Relaxed point defects in SK2 (Amm2)

Each is one defect in a periodic cell, named by the atoms that it adds and removes. Nearby atoms may have rearranged, and its site needn't be the most stable one. Unless it was free, the lattice is the bulk crystal's, which may come from another functional.

P in place of one S atom (K56PS27, charge +1), relaxed in r2SCAN+rVV10:
84
Lattice="-9.5285 0 -7.9593 -9.5285 0 7.9593 -4.7642 16.5193 3.9797" pbc="T T T"
K -9.622 0.041 -5.891
K -9.628 5.223 -4.84
S -11.928 7.143 -4.077
P -10.659 2.33 -3.954
S -14.31 11.762 -3.96
S -12.926 2.338 -3.946
K -11.917 10.008 -3.146
K -7.094 4.333 -2.216
K -11.929 13.612 -2.213
K -11.859 4.612 -2.083
K -14.308 7.576 -1.802
K -9.516 7.587 -1.791
K -14.108 1.794 -1.133
K -4.79 1.777 -1.069
K -9.672 1.822 -1.003
K -14.291 11.258 -0.833
K -9.53 11.272 -0.845
S -16.671 0.057 -0.013
S -14.339 4.737 -0.049
S -4.793 4.72 0.004
S -9.492 4.802 0.023
S -16.686 9.532 -0.046
S -11.907 9.503 -0.015
S -7.148 9.524 -0.049
S -14.22 14.165 0.034
S -7.128 0.042 0.062
S -9.547 14.184 0.051
K -11.859 16.322 0.743
K -16.707 6.617 0.801
K -11.929 6.578 0.83
K -7.096 6.622 0.832
K -16.633 16.042 0.867
K -2.351 2.991 1.202
K -16.591 2.97 1.522
K -7.308 2.993 1.506
K -16.673 12.252 1.744
K -11.899 12.284 1.705
K -7.141 12.315 1.712
K -11.919 2.881 1.821
K -4.615 0.178 2.115
K -19.11 9.008 2.198
K -14.299 9.024 2.17
K -9.518 9.03 2.155
K -4.722 9.019 2.204
K -14.335 5.283 3.086
K -9.503 5.294 3.144
K -9.555 14.645 3.074
K -19.091 14.662 3.06
K -14.246 14.66 3.078
K -4.636 5.128 3.207
S -14.503 2.365 3.942
S -16.717 6.98 3.94
S -7.156 16.472 3.874
S -9.321 2.35 3.95
S -7.075 6.95 3.951
S -11.932 6.976 3.952
S -14.296 11.734 3.965
S -9.518 11.728 3.995
S -19.054 11.753 3.973
S -16.685 16.432 4.155
K -16.683 9.929 4.747
K -11.91 9.937 4.729
K -7.14 9.91 4.737
K -11.937 4.235 5.629
K -7.148 13.56 5.711
K -7.266 4.342 5.764
K -16.687 13.568 5.775
K -11.889 13.594 5.756
K -19.126 16.511 6.041
K -14.255 16.498 6.047
K -14.311 7.55 6.159
K -9.547 7.59 6.159
K -9.521 1.797 6.911
K -14.299 11.258 7.096
K -9.527 11.304 7.141
S -9.541 4.793 7.884
S -11.909 9.527 7.877
S -14.314 14.162 8.002
S -9.6 14.255 7.97
K -16.693 16.399 8.59
K -11.938 6.605 8.721
K -12.046 16.285 8.675
K -11.94 12.277 9.674
K -14.288 14.661 11.01

P in place of one S atom (K56PS27, charge +3), relaxed in r2SCAN+rVV10:
84
Lattice="-9.5285 0 -7.9593 -9.5285 0 7.9593 -4.7642 16.5193 3.9797" pbc="T T T"
S -9.553 2.388 -4.034
S -11.793 7.091 -3.993
K -9.263 5.435 -3.921
S -14.382 11.688 -3.892
K -11.911 10.102 -3.17
K -11.888 4.051 -2.337
K -11.935 13.639 -2.135
K -7.012 3.668 -2.007
K -14.311 16.464 -1.857
K -13.71 7.618 -1.815
K -9.654 7.783 -1.518
K -14.272 1.699 -0.983
K -4.628 1.688 -1.008
K -9.65 1.799 -0.99
K -16.264 6.511 -0.905
K -9.46 11.328 -0.843
K -14.414 11.216 -0.709
S -14.087 4.622 -0.196
S -9.396 4.84 -0.201
S -7.15 9.339 -0.227
S -16.754 0.067 0.041
S -7.17 0.097 0.014
S -4.558 4.663 0.049
S -11.875 9.534 -0.043
S -19.109 14.111 0.06
S -14.338 14.134 0.073
S -9.557 14.22 0.093
S -16.799 9.275 0.462
K -16.714 16.386 0.73
K -11.963 16.472 0.719
K -11.85 6.468 0.79
K -7.007 6.466 0.839
S -18.258 6.154 1.148
K -7.092 2.856 1.736
K -7.153 12.335 1.72
K -11.911 12.376 1.697
K -12.021 2.84 1.759
K -16.732 2.937 1.77
K -16.743 12.451 1.83
K -2.514 2.727 1.929
P -16.845 7.613 1.891
K -14.37 0.022 2.098
K -9.533 0.062 2.125
K -4.784 9.071 2.147
K -9.497 9.034 2.155
K -19.529 9.131 2.206
K -13.99 9.06 2.175
K -14.609 5.392 2.749
K -9.586 5.273 3.023
K -9.588 14.611 3.102
K -4.762 14.609 3.086
K -19.137 14.717 3.063
K -14.28 14.69 3.078
K -4.671 5.258 3.233
S -14.443 2.46 3.931
S -12.091 6.959 3.894
S -14.326 11.733 3.924
S -4.792 2.225 3.963
S -7.184 6.898 4.029
S -9.488 11.659 4.038
S -19.088 11.826 4.018
S -9.624 2.425 4.105
S -7.148 16.419 4.057
S -16.693 16.469 4.086
K -16.739 9.876 4.467
K -11.952 9.981 4.701
K -7.154 9.85 4.803
K -7.027 3.765 5.39
K -12.241 4.135 5.359
K -16.719 13.643 5.744
K -7.166 13.609 5.745
K -11.968 13.586 5.787
K -9.58 16.406 6.04
K -9.836 7.603 6.135
K -14.096 7.521 6.368
K -14.396 11.265 7.02
K -9.656 1.759 7.051
K -9.532 11.212 7.184
S -12.009 9.465 7.82
S -14.321 14.171 8.009
K -16.693 16.366 8.666
K -11.938 16.399 8.691
K -11.783 6.524 8.92
K -11.977 12.366 9.62

P in place of one S atom (K56PS27, charge +2, atomic moments summing to 0.5 μB), relaxed in r2SCAN+rVV10:
84
Lattice="-9.5285 0 -7.9593 -9.5285 0 7.9593 -4.7642 16.5193 3.9797" pbc="T T T"
K -9.577 0.089 -5.894
K -9.602 5.263 -4.817
S -11.928 7.113 -4.08
S -12.941 2.296 -3.95
P -10.826 2.319 -3.932
S -14.309 11.76 -3.933
K -11.925 9.985 -3.145
K -7.005 4.378 -2.223
K -11.918 13.579 -2.205
K -11.915 4.716 -2.06
K -14.332 7.635 -1.798
K -9.49 7.62 -1.799
K -14.158 1.767 -1.098
K -4.8 1.769 -1.098
K -9.638 1.75 -1.005
K -14.288 11.3 -0.796
K -9.529 11.264 -0.841
S -14.338 4.744 -0.104
S -9.5 4.747 -0.089
S -7.15 9.51 -0.055
S -7.137 0.039 0.046
S -2.383 0.013 -0.033
S -16.686 0.063 0.011
S -4.79 4.712 0.025
S -16.682 9.544 -0.043
S -11.911 9.505 -0.013
S -14.211 14.245 0.025
S -9.516 14.172 0.069
K -16.7 6.636 0.783
K -11.914 6.594 0.832
K -7.123 6.616 0.807
K -11.781 16.267 0.754
K -16.68 15.944 0.914
K -2.385 3.062 1.147
K -16.522 2.997 1.468
K -7.319 2.996 1.471
K -11.876 12.267 1.727
K -7.14 12.284 1.711
K -11.921 2.866 1.823
K -16.684 12.216 1.781
K -4.695 0.135 2.084
K -19.11 9.026 2.196
K -14.299 9.028 2.176
K -4.742 9.035 2.201
K -9.512 9.054 2.171
K -14.326 5.295 3.055
K -9.513 5.299 3.07
K -19.128 14.637 3.084
K -14.238 14.628 3.085
K -9.52 14.641 3.098
K -4.783 14.65 3.081
K -4.683 5.182 3.217
S -14.536 2.372 3.922
S -9.304 2.363 3.914
S -16.705 6.984 3.922
S -7.108 6.969 3.934
S -11.924 6.961 3.951
S -19.062 11.741 3.982
S -14.293 11.723 3.961
S -9.521 11.739 4.012
S -16.688 16.443 4.124
K -16.68 9.926 4.747
K -11.907 9.927 4.727
K -7.146 9.926 4.755
K -11.93 4.25 5.603
K -7.327 4.383 5.741
K -7.148 13.55 5.722
K -16.69 13.548 5.77
K -11.901 13.559 5.759
K -19.118 16.491 6.049
K -14.263 16.47 6.053
K -14.301 7.582 6.158
K -9.554 7.598 6.16
K -9.511 1.786 6.862
K -14.307 11.255 7.09
K -9.532 11.312 7.154
S -9.536 4.752 7.943
S -11.913 9.532 7.878
S -14.332 14.156 8.024
S -9.628 14.271 7.981
K -16.689 16.357 8.624
K -11.935 6.626 8.715
K -12.081 16.259 8.692
K -11.955 12.255 9.687

P in place of one S atom (K56PS27, atomic moments summing to 0.4 μB), relaxed in r2SCAN+rVV10:
84
Lattice="-9.5285 0 -7.9593 -9.5285 0 7.9593 -4.7642 16.5193 3.9797" pbc="T T T"
K -9.627 5.206 -4.841
S -14.302 2.314 -3.955
S -9.553 2.3 -3.958
S -11.971 7.005 -4.032
K -11.917 0.003 -3.292
K -11.903 9.956 -3.23
K -7.146 4.104 -2.298
K -11.935 4.185 -2.28
K -11.894 13.606 -2.211
K -14.293 16.509 -1.926
K -14.311 7.518 -1.819
K -9.643 7.529 -1.802
K -9.539 1.837 -0.957
K -4.755 1.814 -0.965
K -14.308 1.842 -0.95
K -14.29 11.267 -0.89
K -9.53 11.274 -0.835
S -16.675 9.522 -0.07
S -11.914 9.524 -0.064
S -7.146 9.51 -0.05
S -16.678 0.005 0.041
S -11.915 0.02 0.041
S -7.148 0.01 0.032
S -4.759 4.749 -0.014
S -14.311 4.767 -0.02
S -9.548 4.77 -0.028
S -19.058 14.176 0.01
S -14.291 14.18 0.01
S -9.527 14.199 0.023
K -16.698 6.556 0.721
K -7.151 6.563 0.742
K -11.913 16.51 0.688
K -11.94 6.581 0.774
K -11.912 12.344 1.688
K -7.143 12.337 1.692
K -16.672 12.351 1.684
K -16.683 2.938 1.797
K -11.898 2.906 1.775
K -7.146 2.906 1.767
K -2.412 2.885 1.754
K -14.298 0.001 2.057
K -9.533 8.991 2.158
K -4.761 8.995 2.162
K -19.077 9.073 2.166
K -14.286 9.072 2.163
K -19.052 14.723 3
K -14.3 14.724 2.997
K -9.531 14.681 3.02
K -14.223 5.215 3.117
K -9.519 5.239 3.106
K -4.792 5.236 3.121
S -11.869 7.002 3.925
S -7.156 6.992 3.917
P -16.689 7.055 3.903
S -9.533 11.75 3.946
S -4.762 11.751 3.947
S -14.284 2.307 4.003
S -9.524 2.322 3.995
S -19.077 11.818 3.978
S -14.272 11.818 3.975
S -7.149 16.504 4.023
K -7.151 0 4.674
K -7.151 9.941 4.705
K -11.923 9.954 4.72
K -16.675 10.079 4.792
K -11.903 4.179 5.67
K -7.161 4.175 5.664
K -11.927 13.605 5.738
K -16.675 13.637 5.755
K -7.142 13.599 5.75
K -14.29 16.514 6.035
K -9.539 16.508 6.037
K -9.532 7.511 6.133
K -14.197 7.524 6.165
K -9.535 1.82 6.996
K -14.289 11.271 7.121
K -9.534 11.263 7.067
S -9.543 4.751 7.933
S -11.908 9.516 7.889
S -14.294 14.195 7.983
K -11.902 6.572 8.738
K -16.673 16.514 8.655
K -11.903 12.342 9.642
K -14.287 14.681 10.98

P in place of one S atom (K112PS55, charge -1), relaxed in r2SCAN+rVV10:
168
Lattice="-9.5285 0 15.9186 -9.5285 0 -15.9186 -9.5285 -16.5193 3.9797" pbc="T T T"
S -9.581 -2.348 -11.867
K -7.15 0.001 -11.351
K -16.676 -9.967 -11.165
K -11.918 0 -11.226
K -16.681 -13.668 -10.167
K -11.912 -4.185 -10.236
K -19.12 -16.514 -9.856
K -14.302 -7.519 -9.759
K -14.291 -1.832 -8.898
K -9.528 -1.822 -8.898
K -14.303 -11.269 -8.815
S -16.677 -9.502 -7.991
S -11.914 -9.513 -7.991
S -14.291 -4.766 -7.963
S -9.526 -4.762 -7.952
S -19.11 -14.164 -7.883
S -7.148 0.001 -7.903
K -16.674 -6.557 -7.167
K -11.91 -6.567 -7.175
K -16.673 -12.344 -6.268
K -11.902 -2.908 -6.178
K -7.148 -2.909 -6.187
K -19.055 -9.011 -5.781
K -14.297 -9.011 -5.781
K -19.052 -14.693 -4.914
K -14.299 -14.693 -4.913
K -14.296 -5.257 -4.816
K -9.531 -5.252 -4.818
S -19.051 -11.751 -3.974
S -14.299 -11.751 -3.974
S -16.678 -6.99 -4.009
S -11.906 -7.006 -4.02
S -14.245 -2.345 -3.976
S -4.783 -2.331 -3.952
S -21.443 -16.516 -3.918
S -9.513 -2.331 -3.948
K -7.149 0.001 -3.276
K -2.379 0.001 -3.263
K -21.436 -9.945 -3.196
K -16.675 -9.933 -3.201
K -11.917 -9.946 -3.196
K -11.915 -4.182 -2.271
K -7.149 -4.201 -2.279
K -21.433 -13.604 -2.196
K -16.676 -13.601 -2.204
K -11.921 -13.607 -2.195
K -16.674 -4.072 -2.229
K -23.831 -16.518 -1.895
K -19.058 -16.517 -1.902
K -14.29 -16.517 -1.904
K -19.056 -7.49 -1.798
K -14.299 -7.492 -1.797
K -9.538 -7.513 -1.794
K -19.094 -1.823 -0.951
K -4.787 -1.842 -0.954
K -14.255 -1.823 -0.945
K -9.511 -1.841 -0.95
K -19.055 -11.262 -0.84
K -14.295 -11.262 -0.84
K -9.528 -11.263 -0.837
S -23.777 -14.172 0.007
S -19.041 -14.184 0.032
S -14.311 -14.185 0.03
S -21.438 -9.518 -0.04
S -16.676 -9.508 -0.038
S -11.914 -9.518 -0.041
S -7.148 -9.525 -0.031
S -19.094 -4.793 -0.011
S -14.257 -4.795 -0.009
S -9.515 -4.77 -0.004
S -4.779 -4.77 -0.004
S -2.459 -0.001 0.05
S -11.838 0.001 0.056
S -7.148 -0.001 0.052
K -21.442 -16.516 0.722
K -26.199 -16.514 0.769
K -21.457 -6.58 0.786
K -11.892 -6.58 0.787
K -7.146 -6.585 0.789
K -16.676 -6.545 0.774
K -21.442 -12.334 1.709
K -16.674 -12.317 1.702
K -11.906 -12.333 1.708
K -11.919 -2.901 1.779
K -7.146 -2.921 1.785
K -2.376 -2.902 1.776
K -16.676 -2.844 1.767
K -4.787 -0.001 2.089
K -23.825 -9.03 2.182
K -19.055 -9 2.175
K -14.296 -9.001 2.175
K -9.529 -9.03 2.181
K -23.785 -14.69 3.038
K -19.038 -14.68 3.031
K -14.315 -14.682 3.027
K -9.573 -14.692 3.033
K -9.535 -5.252 3.137
K -4.768 -5.253 3.137
K -19.053 -5.241 3.118
K -14.307 -5.242 3.12
S -21.438 -6.994 3.946
S -16.679 -7.004 3.946
S -11.919 -6.994 3.946
S -7.15 -7.003 3.945
S -19.046 -11.752 3.979
S -14.305 -11.752 3.978
S -23.787 -11.72 3.976
S -9.566 -11.72 3.976
S -9.515 -2.334 4.023
S -4.781 -2.335 4.022
P -26.207 -16.514 4.052
S -14.246 -2.348 4.053
K -11.911 0.001 4.693
K -7.147 -0.001 4.701
K -21.421 -9.936 4.767
K -16.677 -9.943 4.766
K -11.933 -9.935 4.767
K -16.679 -4.165 5.666
K -11.914 -4.184 5.683
K -7.149 -4.192 5.691
K -21.452 -13.615 5.763
K -16.678 -13.6 5.769
K -11.906 -13.615 5.758
K -23.77 -16.515 6.064
K -19.035 -16.517 6.07
K -19.061 -7.495 6.159
K -14.297 -7.495 6.159
K -9.528 -7.518 6.16
K -14.298 -1.822 7.021
K -9.53 -1.832 7.022
K -19.063 -11.268 7.118
K -14.289 -11.267 7.118
K -9.523 -11.268 7.106
S -16.676 -9.521 7.925
S -11.911 -9.511 7.927
S -23.775 -14.164 8.037
S -19.044 -14.184 8.006
S -14.309 -14.184 8.004
S -14.298 -4.761 7.966
S -9.531 -4.766 7.954
K -16.674 -6.573 8.738
K -11.91 -6.566 8.743
K -21.445 -12.334 9.666
K -16.674 -12.332 9.672
K -11.904 -12.33 9.666
K -11.917 -2.908 9.737
K -7.142 -2.903 9.767
K -19.059 -9.013 10.138
K -14.294 -9.011 10.139
K -19.059 -14.681 11.004
K -14.289 -14.68 11.004
K -14.299 -5.252 11.1
K -9.533 -5.257 11.102
S -19.06 -11.748 11.936
S -14.292 -11.747 11.937
S -16.679 -7.01 11.9
S -11.922 -7.005 11.899
S -9.573 -2.344 11.938
S -21.434 -16.516 12
S -16.673 -16.516 11.981
K -16.677 -9.953 12.729
K -11.909 -4.181 13.645
K -16.678 -13.612 13.752
K -19.042 -16.515 14.022
K -14.295 -7.513 14.124
K -14.296 -11.263 15.083
S -19.103 -14.172 15.923
K -16.678 -12.444 17.68
